Relaxed structures from a DFT study of gaseous GaMe3(NHMe2); name: (dimethylamine)trimethylgallium

They can include metastable forms and fragments. An ion may have rearranged or come apart. Learned potentials proposed many of the starting structures.

The neutral form of GaMe3(NHMe2) (5 C, 1 Ga, 16 H and 1 N atoms, singlet), relaxed in ωB97X-D3(BJ):
23
pbc="F F F"
Ga 0.9 -0.141 0.358
C 0.67 -0.075 2.339
H 1.631 -0.288 2.837
H 0.334 0.91 2.703
H -0.046 -0.832 2.704
C 1.493 1.524 -0.562
H 0.891 2.407 -0.288
H 2.533 1.753 -0.271
H 1.485 1.435 -1.661
C 1.5 -1.887 -0.4
H 2.484 -2.161 0.015
H 1.611 -1.867 -1.497
H 0.813 -2.713 -0.146
C -1.949 0.887 0.349
N -1.175 -0.217 -0.235
C -1.305 -0.285 -1.696
H -1.858 0.858 1.442
H -3.015 0.838 0.065
H -1.53 1.839 -0.007
H -1.496 -1.093 0.166
H -0.734 -1.145 -2.072
H -0.878 0.629 -2.131
H -2.358 -0.374 -2.013

The cation of GaMe3(NHMe2) (5 C, 1 Ga, 16 H and 1 N atoms, charge +1, doublet), relaxed in ωB97X-D3(BJ):
23
pbc="F F F"
Ga 0.693 0.181 0.475
C 0.651 -0.272 2.368
H 1.661 -0.497 2.739
H 0.27 0.587 2.945
H 0.004 -1.138 2.575
C 1.583 1.403 -0.748
H 1.067 2.377 -0.745
H 2.621 1.572 -0.427
H 1.597 1.027 -1.782
C 1.691 -1.887 -0.289
H 2.674 -1.684 0.149
H 1.58 -1.758 -1.37
H 1.04 -2.597 0.231
C -2.084 0.908 0.378
N -1.222 -0.138 -0.235
C -1.333 -0.145 -1.713
H -2.036 0.831 1.472
H -3.128 0.796 0.051
H -1.721 1.898 0.067
H -1.54 -1.039 0.115
H -0.71 -0.947 -2.129
H -0.981 0.819 -2.102
H -2.377 -0.298 -2.025

The neutral form of GaMe2(NHMe2) (4 C, 1 Ga, 13 H and 1 N atoms, doublet), relaxed in ωB97X-D3(BJ):
19
pbc="F F F"
Ga -0.535 -0.933 0.948
C 0.402 0.366 2.155
H 0.714 -0.162 3.072
H 1.318 0.768 1.687
H -0.23 1.213 2.465
C 0.566 -2.436 0.201
H 1.616 -2.131 0.045
H 0.169 -2.814 -0.757
H 0.571 -3.285 0.903
C -1.386 1.563 -0.56
N -0.699 0.298 -0.853
C 0.607 0.502 -1.495
H -1.541 2.168 -1.471
H -2.355 1.35 -0.088
H -0.777 2.139 0.151
H -1.285 -0.262 -1.464
H 1.276 1.006 -0.783
H 0.525 1.121 -2.406
H 1.044 -0.471 -1.752

The cation of GaMe2(NHMe2) (4 C, 1 Ga, 13 H and 1 N atoms, charge +1, singlet), relaxed in ωB97X-D3(BJ):
19
pbc="F F F"
Ga -0.086 -0.544 -0.968
C 0.343 -2.426 -1.044
H 0.445 -2.774 -2.081
H -0.453 -3.014 -0.558
H 1.285 -2.632 -0.511
C -0.536 1.025 -2
H 0.054 1.898 -1.681
H -0.356 0.853 -3.071
H -1.602 1.27 -1.868
C 1.324 0.595 1.274
N -0.015 0.002 1.013
C -1.116 0.916 1.409
H 2.109 -0.13 1.015
H 1.429 0.872 2.334
H 1.444 1.498 0.659
H -0.09 -0.848 1.57
H -1.059 1.829 0.802
H -1.035 1.184 2.473
H -2.085 0.427 1.233

The anion of GaMe2(NHMe2) (4 C, 1 Ga, 13 H and 1 N atoms, charge -1, singlet), relaxed in ωB97X-D3(BJ):
19
pbc="F F F"
Ga 1.232 1.202 0.11
C 0.526 0.478 -1.72
H 1.367 0.306 -2.421
H -0.112 1.267 -2.171
H -0.075 -0.448 -1.664
C 2.469 2.647 -0.734
H 1.908 3.258 -1.47
H 2.944 3.328 -0.005
H 3.275 2.131 -1.295
C -2.276 -0.639 1.05
N -1.112 -1.137 1.761
C -0.598 -2.362 1.173
H -2.11 -0.515 -0.041
H -2.564 0.344 1.457
H -3.13 -1.328 1.189
H -0.377 -0.424 1.705
H -0.394 -2.28 0.084
H 0.345 -2.642 1.669
H -1.319 -3.186 1.322
